Relaxed structures: Pna21 MgSiN2(010) on R-3c Ga2O3(01-12)

1 cell of MgSiN2(010) on 1 of Ga2O3(01-12), with [001] along [2-1-10]; the film is strained by +1.1% and +0.2% in the plane and −0.5% along its normal. The learned potential PET-MAD placed the film on the substrate, for up to three pairs of terminations. DFT then relaxed up to 6 Å on each side of the interface, with the rest of the substrate held and the rest of the film rigid, and the same atoms of each slab alone.

The interface (20 Ga, 12 Mg, 24 N, 30 O and 12 Si atoms), relaxed in r2SCAN+rVV10:
98
Lattice="4.9855 0 0 0 5.3197 0 0 0 50.4" pbc="T T F"
O 1.763 0.865 7.224
O 0.734 3.525 7.224
Ga 2.32 2.64 7.649
Ga 0.178 5.299 7.649
O 4.029 1.434 8.213
O 3.454 4.095 8.213
Ga 2.539 0.275 9.025
Ga 4.943 2.933 9.024
O 1.713 2.186 9.456
O 0.785 4.846 9.456
O 3.261 0.429 10.81
O 4.22 3.087 10.809
Ga 2.491 2.326 11.181
Ga 0.003 4.985 11.179
O 0.98 1.133 11.938
O 1.513 3.793 11.938
Ga 0 2.605 12.702
Ga 2.493 5.265 12.702
O 3.249 1.842 13.04
O 4.229 4.502 13.04
O 1.736 0.101 14.467
O 0.756 2.76 14.467
Ga 2.493 1.997 14.805
Ga 0 4.657 14.805
O 4.005 0.809 15.569
O 3.473 3.469 15.569
Ga 0 2.281 16.333
Ga 2.493 4.941 16.333
O 1.736 1.518 16.671
O 0.756 4.178 16.671
O 4.229 2.437 18.098
O 3.249 5.097 18.098
Ga 2.493 1.674 18.436
Ga 0 4.333 18.436
O 0.983 0.486 19.202
O 1.514 3.138 19.206
Ga 0.009 1.957 19.957
Ga 2.489 4.609 19.98
O 3.261 1.2 20.288
O 4.23 3.846 20.279
O 1.725 4.769 21.717
O 0.762 2.13 21.76
Ga 2.551 1.411 22.037
Ga 4.984 3.982 22.044
O 4.033 0.16 22.753
O 3.479 2.885 22.818
Ga 0.117 1.449 23.558
Ga 2.515 4.397 23.639
O 1.923 0.939 23.837
O 0.683 3.838 24.004
Mg 2.681 1.777 25.426
N 4.806 1.808 25.372
Si 4.851 3.501 25.432
N 3.144 3.941 25.472
N 0.629 4.214 26.787
Mg 4.877 0.789 27.045
Si 2.341 4.4 26.968
N 2.739 0.741 27.244
N 2.799 3.399 28.353
Si 2.321 1.714 28.611
Mg 4.895 3.518 28.617
N 0.596 1.603 28.812
N 3.09 1.087 30.032
Si 4.82 0.969 30.225
Mg 2.402 4.458 30.176
N 0.283 4.593 30.407
N 0.283 1.932 31.619
Mg 2.393 1.795 31.831
Si 4.821 3.625 31.811
N 3.09 3.734 32.002
N 0.597 4.259 33.233
Mg 4.883 0.878 33.401
Si 2.329 4.368 33.422
N 2.777 0.74 33.613
N 2.776 3.401 34.826
Si 2.329 1.708 35.017
Mg 4.883 3.538 35.038
N 0.597 1.599 35.204
N 3.089 1.074 36.438
Si 4.82 0.966 36.627
Mg 2.392 4.455 36.607
N 0.283 4.593 36.819
N 0.283 1.932 38.031
Mg 2.393 1.795 38.243
Si 4.821 3.625 38.223
N 3.093 3.731 38.416
N 0.598 4.248 39.647
Mg 4.893 0.868 39.768
Si 2.327 4.363 39.837
N 2.775 0.745 40.01
N 2.772 3.404 41.246
Si 2.354 1.714 41.425
Mg 4.874 3.494 41.494
N 0.62 1.616 41.598
Si 4.748 0.677 42.714
N 3.123 1.049 42.813
Mg 2.334 4.474 43.045
N 0.314 4.541 43.203

The strained slab of Pna21 MgSiN2(010) alone (12 Mg, 24 N and 12 Si atoms), relaxed in r2SCAN+rVV10:
48
Lattice="4.9855 0 0 0 5.3197 0 0 0 32" pbc="T T F"
N 0.308 1.88 7.012
Mg 2.331 1.81 7.162
N 3.113 3.706 7.399
Si 4.738 3.338 7.499
N 0.613 4.28 8.611
Mg 4.867 0.839 8.717
Si 2.347 4.376 8.786
N 2.77 0.748 8.966
N 2.768 3.408 10.204
Si 2.32 1.707 10.374
Mg 4.885 3.532 10.441
N 0.588 1.591 10.563
N 3.083 1.074 11.799
Si 4.814 0.967 11.988
Mg 2.384 4.46 11.979
N 0.277 4.592 12.188
N 0.276 1.931 13.399
Mg 2.386 1.793 13.612
Si 4.814 3.624 13.591
N 3.084 3.733 13.782
N 0.591 4.258 15.013
Mg 4.877 0.876 15.182
Si 2.322 4.366 15.202
N 2.77 0.738 15.394
N 2.77 3.4 16.606
Si 2.322 1.707 16.797
Mg 4.876 3.537 16.818
N 0.59 1.598 16.985
N 3.083 1.072 18.218
Si 4.814 0.965 18.407
Mg 2.385 4.454 18.388
N 0.277 4.592 18.6
N 0.276 1.931 19.811
Mg 2.386 1.793 20.024
Si 4.814 3.624 20.003
N 3.087 3.73 20.196
N 0.591 4.247 21.428
Mg 4.886 0.867 21.549
Si 2.32 4.361 21.618
N 2.768 0.743 21.791
N 2.766 3.403 23.027
Si 2.347 1.712 23.205
Mg 4.867 3.493 23.274
N 0.614 1.614 23.379
Si 4.742 0.676 24.494
N 3.116 1.047 24.593
Mg 2.327 4.473 24.825
N 0.307 4.54 24.983

The interface (20 Ga, 12 Mg, 24 N, 30 O and 12 Si atoms), relaxed in r2SCAN+rVV10:
98
Lattice="4.9855 0 0 0 5.3197 0 0 0 50.4" pbc="T T F"
O 1.763 0.865 7.208
O 0.734 3.525 7.209
Ga 2.32 2.64 7.634
Ga 0.178 5.299 7.633
O 4.029 1.434 8.198
O 3.454 4.095 8.197
Ga 2.539 0.275 9.009
Ga 4.943 2.933 9.009
O 1.713 2.186 9.441
O 0.785 4.846 9.44
O 3.261 0.429 10.794
O 4.22 3.087 10.794
Ga 2.491 2.326 11.166
Ga 0.003 4.985 11.164
O 0.98 1.133 11.922
O 1.513 3.793 11.922
Ga 0 2.605 12.687
Ga 2.493 5.265 12.687
O 3.249 1.842 13.024
O 4.229 4.502 13.024
O 1.736 0.101 14.452
O 0.756 2.76 14.452
Ga 2.493 1.997 14.789
Ga 0 4.657 14.789
O 4.005 0.809 15.553
O 3.473 3.469 15.553
Ga 0 2.281 16.318
Ga 2.493 4.941 16.318
O 1.736 1.518 16.655
O 0.756 4.178 16.655
O 4.229 2.437 18.083
O 3.249 5.097 18.083
Ga 2.493 1.674 18.42
Ga 0 4.333 18.42
O 0.982 0.484 19.192
O 1.513 3.14 19.182
Ga 0.007 1.958 19.95
Ga 2.487 4.607 19.954
O 3.259 1.188 20.271
O 4.228 3.857 20.267
O 0.774 2.143 21.718
O 1.74 4.745 21.716
Ga 2.525 1.389 22.018
Ga 4.97 4.013 22.029
O 4.033 0.182 22.798
O 3.517 2.826 22.773
Ga 0.057 1.581 23.571
Ga 2.488 4.385 23.609
O 1.841 0.932 23.807
O 0.622 3.744 23.992
N 3.066 3.817 25.308
Mg 2.303 1.897 25.439
Si 4.736 3.621 25.456
N 0.111 1.91 25.608
N 0.262 4.604 26.798
Si 4.719 0.949 27.009
Mg 2.317 4.503 27.038
N 3.003 1.088 27.223
N 0.512 1.615 28.411
Si 2.242 1.73 28.629
Mg 4.803 3.55 28.595
N 2.691 3.426 28.817
N 2.682 0.767 30.033
Mg 4.795 0.9 30.235
Si 2.24 4.39 30.22
N 0.507 4.279 30.407
N 3 3.755 31.638
Mg 2.3 1.816 31.806
Si 4.731 3.646 31.827
N 0.194 1.954 32.018
N 0.194 4.612 33.231
Si 4.731 0.986 33.422
Mg 2.3 4.475 33.443
N 2.999 1.094 33.609
N 0.506 1.62 34.843
Si 2.237 1.728 35.032
Mg 4.795 3.558 35.012
N 2.686 3.42 35.224
N 2.686 0.761 36.436
Mg 4.795 0.899 36.648
Si 2.238 4.388 36.628
N 0.507 4.279 36.819
N 3 3.755 38.05
Mg 2.3 1.816 38.219
Si 4.731 3.646 38.239
N 0.19 1.951 38.432
N 0.183 4.608 39.649
Si 4.728 0.987 39.838
Mg 2.299 4.485 39.822
N 2.994 1.111 40.013
N 0.501 1.619 41.267
Si 2.23 1.725 41.45
Mg 4.76 3.542 41.468
N 2.699 3.413 41.638
Si 2.021 4.532 42.746
N 2.728 0.747 42.798
Mg 4.741 0.822 43.065
N 0.482 4.287 43.222

The strained slab of Pna21 MgSiN2(010) alone (12 Mg, 24 N and 12 Si atoms), relaxed in r2SCAN+rVV10:
48
Lattice="4.9855 0 0 0 5.3197 0 0 0 32" pbc="T T F"
N 2.967 3.743 6.989
Mg 2.239 1.888 7.156
N 0.229 1.967 7.427
Si 4.506 3.502 7.474
N 0.199 4.621 8.585
Mg 2.26 4.489 8.742
Si 4.713 0.99 8.774
N 2.983 1.094 8.956
N 0.488 1.604 10.216
Si 2.224 1.728 10.384
Mg 4.784 3.549 10.402
N 2.668 3.429 10.572
N 2.678 0.766 11.793
Mg 4.781 0.894 12.015
Si 2.232 4.391 11.982
N 0.5 4.281 12.178
N 2.993 3.756 13.409
Mg 2.293 1.817 13.578
Si 4.724 3.647 13.598
N 0.186 1.955 13.789
N 0.186 4.614 15.002
Si 4.724 0.987 15.193
Mg 2.292 4.476 15.214
N 2.992 1.096 15.38
N 0.499 1.621 16.614
Si 2.23 1.729 16.803
Mg 4.787 3.56 16.783
N 2.678 3.421 16.995
N 2.678 0.763 18.207
Mg 4.788 0.9 18.419
Si 2.231 4.39 18.399
N 0.5 4.281 18.59
N 2.993 3.756 19.821
Mg 2.293 1.817 19.99
Si 4.724 3.647 20.01
N 0.183 1.952 20.203
N 0.175 4.609 21.42
Si 4.72 0.989 21.609
Mg 2.292 4.486 21.593
N 2.986 1.112 21.784
N 0.494 1.621 23.038
Si 2.222 1.727 23.222
Mg 4.752 3.543 23.239
N 2.692 3.415 23.409
Si 2.014 4.533 24.517
N 2.72 0.748 24.57
Mg 4.734 0.823 24.836
N 0.475 4.288 24.993
